Relaxed structures: Fm-3m CaSe(100) on P63mc BeO(10-10)

2 cells of CaSe(100) on 3 of BeO(10-10), with [011] along [0001]; the film is strained by +4.3% and −3.7% in the plane and −0.1% along its normal. The learned potential PET-MAD placed the film on the substrate, for up to three pairs of terminations. DFT then relaxed up to 6 Å on each side of the interface, with the rest of the substrate held and the rest of the film rigid, and the same atoms of each slab alone.

The interface (42 Be, 14 Ca, 42 O and 14 Se atoms), relaxed in r2SCAN+rVV10:
112
Lattice="0 4.3662 0 -8.0661 0 0 0 0 48" pbc="T T F"
O -5.379 2.743 6.659
O -2.69 2.743 6.659
O -0.001 2.743 6.659
Be -5.379 4.226 6.882
Be -2.69 4.226 6.882
Be -0.002 4.226 6.882
Be -6.723 2.197 7.293
Be -4.034 2.197 7.293
Be -1.345 2.197 7.293
O -6.724 0.538 7.359
O -4.035 0.538 7.359
O -1.346 0.538 7.359
O -6.723 2.722 8.951
O -4.034 2.722 8.951
O -1.345 2.722 8.951
Be -6.722 4.351 8.982
Be -4.033 4.351 8.982
Be -1.344 4.351 8.982
O -5.377 0.537 9.71
O -2.689 0.537 9.71
O 0 0.537 9.71
Be -5.378 2.193 9.703
Be -2.689 2.193 9.703
Be -0.001 2.193 9.703
Be -5.377 0 11.264
Be -2.689 0 11.264
Be 0 0 11.264
O -5.377 2.716 11.264
O -2.689 2.716 11.264
O 0 2.716 11.264
O -6.722 0.533 12.04
O -4.033 0.533 12.04
O -1.344 0.533 12.04
Be -6.722 2.183 12.04
Be -4.033 2.183 12.04
Be -1.344 2.183 12.04
Be -6.722 0 13.593
Be -4.033 0 13.593
Be -1.344 0 13.593
O -6.722 2.716 13.593
O -4.033 2.716 13.593
O -1.344 2.716 13.593
O -5.377 0.533 14.369
O -2.689 0.533 14.369
O 0 0.533 14.369
Be -5.377 2.183 14.369
Be -2.689 2.183 14.369
Be 0 2.183 14.369
Be -5.377 0 15.921
Be -2.689 0 15.921
Be 0 0 15.921
O -5.377 2.716 15.921
O -2.689 2.716 15.921
O 0 2.716 15.921
O -6.722 0.533 16.697
O -4.033 0.533 16.697
O -1.344 0.533 16.697
Be -6.722 2.183 16.697
Be -4.033 2.183 16.697
Be -1.344 2.183 16.697
O -6.722 2.716 18.243
Be -6.722 0.004 18.26
Be -4.034 0.005 18.255
Be -1.343 0.005 18.255
O -4.026 2.717 18.255
O -1.352 2.717 18.255
O -8.065 0.536 19.024
O -5.379 0.536 19.024
O -2.689 0.533 19.006
Be -5.367 2.176 18.992
Be -2.689 2.174 19.043
Be -0.011 2.176 18.992
Be -5.351 0.01 20.639
Be -2.689 0.011 20.58
Be -0.027 0.01 20.639
O -8.057 2.722 20.563
O -5.386 2.721 20.563
O -2.689 2.718 20.652
Be -6.722 2.087 21.1
O -4.003 0.548 21.314
O -1.374 0.548 21.314
Be -4.071 2.114 21.31
Be -1.306 2.114 21.31
O -6.722 0.566 21.351
Ca -2.69 0.323 23.466
Se -4.698 2.54 23.638
Se -0.683 2.54 23.638
Ca -6.723 0.338 23.69
Se -2.691 0.333 26.537
Se -6.724 0.334 26.587
Ca -4.682 2.515 26.583
Ca -0.699 2.515 26.583
Ca -6.723 0.334 29.517
Ca -2.69 0.334 29.517
Se -4.707 2.517 29.517
Se -0.674 2.517 29.517
Se -6.723 0.334 32.476
Se -2.69 0.334 32.476
Ca -4.707 2.517 32.476
Ca -0.674 2.517 32.476
Ca -6.723 0.334 35.434
Ca -2.69 0.334 35.434
Se -4.707 2.517 35.434
Se -0.674 2.517 35.434
Se -6.723 0.333 38.361
Se -2.691 0.333 38.361
Ca -4.704 2.516 38.406
Ca -0.671 2.516 38.406
Ca -6.721 0.332 41.249
Ca -2.688 0.332 41.249
Se -4.705 2.515 41.364
Se -0.672 2.515 41.364

The strained slab of Fm-3m CaSe(100) alone (14 Ca and 14 Se atoms), relaxed in r2SCAN+rVV10:
28
Lattice="0 4.3662 0 -8.0661 0 0 0 0 32" pbc="T T F"
Se -4.708 2.518 7.112
Se -0.675 2.518 7.112
Ca -6.723 0.333 7.227
Ca -2.691 0.333 7.228
Se -6.726 0.336 10.114
Se -2.693 0.335 10.113
Ca -4.709 2.518 10.07
Ca -0.674 2.518 10.07
Ca -6.725 0.337 13.042
Ca -2.692 0.337 13.042
Se -4.709 2.52 13.042
Se -0.676 2.52 13.042
Se -6.725 0.337 16
Se -2.692 0.337 16
Ca -4.709 2.52 16
Ca -0.676 2.52 16
Ca -6.725 0.337 18.958
Ca -2.692 0.337 18.958
Se -4.709 2.52 18.958
Se -0.676 2.52 18.958
Se -6.725 0.336 21.885
Se -2.692 0.336 21.885
Ca -4.706 2.519 21.93
Ca -0.673 2.519 21.93
Ca -6.722 0.335 24.773
Ca -2.689 0.335 24.773
Se -4.707 2.518 24.888
Se -0.674 2.518 24.888
